Relaxed crystal structures

CoAlCrS4 (Imma), relaxed in r2SCAN:
{"group": "Imma", "cell": {"a": 7.024, "b": 7.013, "c": 9.959}, "sites": [["Cr", "4a", 0, 0, 0], ["Al", "4d", 0.25, 0.25, 0.75], ["Co", "4e", 0, 0.25, 0.3747], ["S", "8h", 0, 0.9839, 0.2412], ["S", "8i", 0.2341, 0.25, 0.9918]]}
